Relaxed crystal structures

GaN (Fm-3m), relaxed in r2SCAN+rVV10:
{"group": "Fm-3m", "cell": {"a": 4.208}, "sites": [["Ga", "4a", 0, 0, 0], ["N", "4b", 0.5, 0.5, 0.5]]}

Mg4ReN5 (I4/m), relaxed in r2SCAN+rVV10:
{"group": "I4/m", "cell": {"a": 6.774, "c": 4.262}, "sites": [["Re", "2a", 0, 0, 0], ["Mg", "8h", 0.1985, 0.4031, 0], ["N", "2b", 0, 0, 0.5], ["N", "8h", 0.2774, 0.0896, 0]]}

MgTiN2 (P-6m2), relaxed in r2SCAN+rVV10:
{"group": "P-6m2", "cell": {"a": 3.527, "c": 4.163}, "sites": [["Ti", "1a", 0, 0, 0], ["N", "1b", 0, 0, 0.5], ["N", "1c", "1/3", "2/3", 0], ["Mg", "1d", "1/3", "2/3", 0.5]]}

MgZrN2 (P-6m2), relaxed in r2SCAN+rVV10:
{"group": "P-6m2", "cell": {"a": 3.705, "c": 4.409}, "sites": [["Zr", "1a", 0, 0, 0], ["N", "1b", 0, 0, 0.5], ["N", "1c", "1/3", "2/3", 0], ["Mg", "1d", "1/3", "2/3", 0.5]]}

LiTaN2 (P-6m2), relaxed in r2SCAN+rVV10:
{"group": "P-6m2", "cell": {"a": 3.541, "c": 4.06}, "sites": [["Ta", "1a", 0, 0, 0], ["N", "1b", 0, 0, 0.5], ["N", "1c", "1/3", "2/3", 0], ["Li", "1d", "1/3", "2/3", 0.5]]}
